Relaxed structures: I4/mmm Bi2O2Te(112) on P42/mnm SnO2(101)

2 cells of Bi2O2Te(112) on 3 of SnO2(101), with [1-10] along [10-1]; the film is strained by +2.6% and +1.8% in the plane and −1.1% along its normal. The learned potential PET-MAD placed the film on the substrate, for up to three pairs of terminations. DFT then relaxed up to 6 Å on each side of the interface, with the rest of the substrate held and the rest of the film rigid, and the same atoms of each slab alone.

The interface (36 Bi, 120 O, 42 Sn and 18 Te atoms), relaxed in r2SCAN+rVV10:
216
Lattice="0 5.7317 0 -14.2559 0 0 0 0 53.76" pbc="T T F"
O -13.379 0.989 6.503
O -8.627 0.989 6.503
O -3.876 0.989 6.503
O -12.761 3.851 6.502
O -8.009 3.851 6.502
O -3.257 3.851 6.502
Sn -12.061 2.227 7.376
Sn -7.309 2.227 7.376
Sn -2.557 2.227 7.376
Sn -14.074 5.092 7.376
Sn -9.322 5.092 7.376
Sn -4.57 5.092 7.376
O -10.97 0.513 8.074
O -6.218 0.513 8.074
O -1.466 0.513 8.074
O -10.415 3.379 8.076
O -5.663 3.379 8.076
O -0.911 3.379 8.076
O -12.801 2.027 9.257
O -8.049 2.027 9.257
O -3.297 2.027 9.257
O -13.335 4.892 9.258
O -8.584 4.892 9.258
O -3.832 4.892 9.258
Sn -11.848 0.357 9.983
Sn -7.097 0.357 9.983
Sn -2.345 0.357 9.983
Sn -9.536 3.222 9.983
Sn -4.784 3.222 9.983
Sn -0.032 3.222 9.983
O -10.431 1.568 10.804
O -5.679 1.568 10.804
O -0.927 1.568 10.804
O -10.956 4.433 10.802
O -6.204 4.433 10.802
O -1.452 4.433 10.802
O -12.803 0.232 11.831
O -8.052 0.232 11.831
O -3.299 0.232 11.831
O -13.332 3.098 11.831
O -8.58 3.098 11.831
O -3.828 3.098 11.831
Sn -9.504 1.436 12.643
Sn -4.752 1.436 12.643
Sn 0 1.436 12.643
Sn -11.88 4.302 12.643
Sn -7.128 4.302 12.643
Sn -2.376 4.302 12.643
O -10.956 2.64 13.455
O -6.204 2.64 13.455
O -1.452 2.64 13.455
O -10.427 5.506 13.455
O -5.676 5.506 13.455
O -0.923 5.506 13.455
O -13.332 1.306 14.488
O -8.58 1.306 14.488
O -3.828 1.306 14.488
O -12.803 4.172 14.488
O -8.052 4.172 14.488
O -3.299 4.172 14.488
Sn -11.88 2.51 15.3
Sn -7.128 2.51 15.3
Sn -2.376 2.51 15.3
Sn -9.504 5.376 15.3
Sn -4.752 5.376 15.3
Sn 0 5.376 15.3
O -10.956 0.848 16.112
O -6.204 0.848 16.112
O -1.452 0.848 16.112
O -10.427 3.714 16.112
O -5.676 3.714 16.112
O -0.923 3.714 16.112
O -12.803 2.38 17.145
O -8.052 2.38 17.145
O -3.299 2.38 17.145
O -13.332 5.246 17.145
O -8.58 5.246 17.145
O -3.828 5.246 17.145
Sn -11.88 0.718 17.957
Sn -7.128 0.718 17.957
Sn -2.376 0.718 17.957
Sn -9.504 3.584 17.957
Sn -4.752 3.584 17.957
Sn 0 3.584 17.957
O -10.427 1.922 18.769
O -5.676 1.922 18.769
O -0.923 1.922 18.769
O -10.956 4.788 18.769
O -6.204 4.788 18.769
O -1.452 4.788 18.769
O -12.814 0.593 19.782
O -8.033 0.575 19.815
O -3.292 0.593 19.825
O -8.557 3.445 19.794
O -13.334 3.462 19.785
O -3.844 3.469 19.834
Sn -14.247 1.826 20.586
Sn -9.458 1.79 20.599
Sn -4.741 1.821 20.641
Sn -7.147 4.634 20.644
Sn -2.385 4.638 20.633
Sn -11.887 4.65 20.558
O -5.647 0.108 21.336
O -0.895 0.124 21.295
O -10.465 0.152 21.319
O -10.895 3.025 21.363
O -6.221 2.998 21.522
O -1.419 3.011 21.482
O -13.271 1.674 22.414
O -12.719 4.508 22.425
O -8.643 1.62 22.514
O -3.755 1.631 22.516
O -8.125 4.546 22.535
O -3.208 4.503 22.591
Sn -14.238 5.672 23.058
Sn -4.787 5.669 23.135
Sn -11.722 2.804 23.204
Sn -9.769 5.681 23.187
Sn -7.159 2.834 23.415
Sn -2.165 2.776 23.434
O -6.115 1.181 24.033
O -1.233 1.084 24.071
O -11.092 1.163 24.101
O -0.605 4.074 24.081
O -10.568 4.136 24.155
O -5.785 4.262 24.154
Bi -7.023 5.585 25.718
Te -8.673 2.656 25.938
Bi -0.64 5.123 26.225
Te -2.6 2.75 26.32
O -13.111 3.93 26.604
O -13.106 0.91 26.723
O -5.631 1.135 26.752
O -5.749 4.263 26.901
Bi -11.483 5.323 27.212
Bi -4.097 5.483 27.607
Bi -6.455 2.615 28.108
Bi -13.45 2.411 28.263
O -11.728 1.126 29.046
O -11.839 4.019 29.022
Te -8.362 5.548 29.104
O -4.658 1.176 29.274
O -4.604 4.095 29.286
Te -1.105 5.465 29.263
Bi -10.011 2.371 29.992
Bi -3.038 2.604 30.007
Bi -12.333 5.299 30.82
Bi -5.267 5.5 30.942
O -10.656 1.152 31.72
O -3.528 1.152 31.72
Te -14.234 2.599 31.73
Te -7.106 2.599 31.73
O -10.657 4.04 31.722
O -3.529 4.04 31.722
Bi -8.952 5.415 32.455
Bi -1.824 5.415 32.455
Bi -11.162 2.622 33.512
Bi -4.034 2.622 33.512
O -9.486 1.174 34.265
O -2.358 1.174 34.265
O -9.485 4.017 34.263
O -2.357 4.017 34.263
Te -13.064 5.465 34.273
Te -5.936 5.465 34.273
Bi -7.781 2.549 34.998
Bi -0.653 2.549 34.998
Bi -9.992 5.488 36.055
Bi -2.864 5.488 36.055
O -8.314 1.152 36.806
O -1.187 1.152 36.806
Te -11.893 2.599 36.816
Te -4.765 2.599 36.816
O -8.316 4.04 36.808
O -1.188 4.04 36.808
Bi -13.738 5.415 37.541
Bi -6.61 5.415 37.541
Bi -8.821 2.622 38.598
Bi -1.693 2.622 38.598
O -7.144 4.017 39.349
O -0.016 4.017 39.349
O -7.145 1.174 39.351
O -0.017 1.174 39.351
Te -10.722 5.465 39.359
Te -3.594 5.465 39.359
Bi -12.568 2.549 40.084
Bi -5.44 2.549 40.084
Bi -7.65 5.488 41.141
Bi -0.522 5.488 41.141
O -13.101 1.152 41.892
O -5.973 1.152 41.892
Te -9.552 2.599 41.902
Te -2.424 2.599 41.902
O -13.102 4.04 41.894
O -5.974 4.04 41.894
Bi -11.397 5.415 42.627
Bi -4.269 5.415 42.627
Bi -13.569 2.584 43.737
Bi -6.442 2.584 43.737
O -11.956 1.124 44.433
O -4.828 1.124 44.433
O -11.952 4.037 44.432
O -4.824 4.037 44.432
Te -8.365 5.448 44.43
Te -1.237 5.448 44.43
Bi -10.125 2.575 45.354
Bi -2.997 2.575 45.354
Bi -12.295 5.452 46.168
Bi -5.167 5.452 46.168
O -10.661 1.05 46.859
O -3.533 1.05 46.859
O -10.656 4.115 46.852
O -3.528 4.115 46.852
Te -7.336 2.581 46.995
Te -0.208 2.581 46.995
Bi -8.95 5.443 47.275
Bi -1.822 5.443 47.275

The strained slab of I4/mmm Bi2O2Te(112) alone (36 Bi, 36 O and 18 Te atoms), relaxed in r2SCAN+rVV10:
90
Lattice="0 5.7317 0 -14.2559 0 0 0 0 34.56" pbc="T T F"
Bi -7.68 5.486 6.794
Bi -0.551 5.485 6.794
Te -9.325 2.62 7.074
Te -2.197 2.62 7.074
O -13.109 1.083 7.244
O -5.981 1.082 7.245
O -13.109 4.151 7.24
O -5.982 4.152 7.24
Bi -11.462 5.478 7.914
Bi -4.333 5.478 7.914
Bi -13.612 2.619 8.748
Bi -6.484 2.619 8.748
O -11.795 1.16 9.641
O -4.667 1.16 9.641
O -11.792 4.08 9.644
O -4.664 4.08 9.645
Te -8.275 5.492 9.648
Te -1.147 5.491 9.649
Bi -10.155 2.605 10.297
Bi -3.027 2.604 10.297
Bi -12.303 5.497 11.479
Bi -5.175 5.497 11.479
O -10.652 1.172 12.187
O -3.524 1.172 12.187
Te -14.23 2.62 12.197
Te -7.102 2.62 12.197
O -10.653 4.06 12.19
O -3.525 4.06 12.19
Bi -8.947 5.435 12.922
Bi -1.819 5.435 12.922
Bi -11.158 2.643 13.98
Bi -4.03 2.643 13.98
O -9.482 1.194 14.733
O -2.354 1.194 14.733
O -9.481 4.038 14.73
O -2.353 4.038 14.73
Te -13.059 5.486 14.74
Te -5.931 5.486 14.74
Bi -7.777 2.57 15.465
Bi -0.649 2.57 15.465
Bi -9.987 5.509 16.523
Bi -2.859 5.509 16.523
O -8.31 1.172 17.273
O -1.182 1.172 17.273
Te -11.889 2.62 17.283
Te -4.761 2.62 17.283
O -8.312 4.06 17.276
O -1.184 4.06 17.276
Bi -13.734 5.435 18.008
Bi -6.606 5.435 18.008
Bi -8.817 2.643 19.066
Bi -1.689 2.643 19.066
O -7.141 1.194 19.819
O -0.013 1.194 19.819
O -7.14 4.038 19.816
O -0.012 4.038 19.816
Te -10.718 5.486 19.826
Te -3.59 5.486 19.826
Bi -12.563 2.57 20.551
Bi -5.435 2.57 20.551
Bi -7.646 5.509 21.609
Bi -0.518 5.509 21.609
O -13.097 1.172 22.359
O -5.969 1.172 22.359
Te -9.547 2.62 22.369
Te -2.419 2.62 22.369
O -13.098 4.06 22.362
O -5.97 4.06 22.362
Bi -11.393 5.435 23.094
Bi -4.265 5.435 23.094
Bi -13.565 2.605 24.204
Bi -6.437 2.605 24.204
O -11.952 1.144 24.901
O -4.824 1.144 24.901
O -11.948 4.058 24.899
O -4.82 4.058 24.899
Te -8.361 5.469 24.898
Te -1.233 5.469 24.898
Bi -10.121 2.596 25.822
Bi -2.993 2.596 25.822
Bi -12.291 5.473 26.635
Bi -5.163 5.473 26.635
O -10.657 1.071 27.326
O -3.529 1.071 27.326
O -10.652 4.136 27.319
O -3.524 4.136 27.319
Te -7.332 2.601 27.463
Te -0.204 2.601 27.463
Bi -8.946 5.464 27.743
Bi -1.818 5.464 27.743
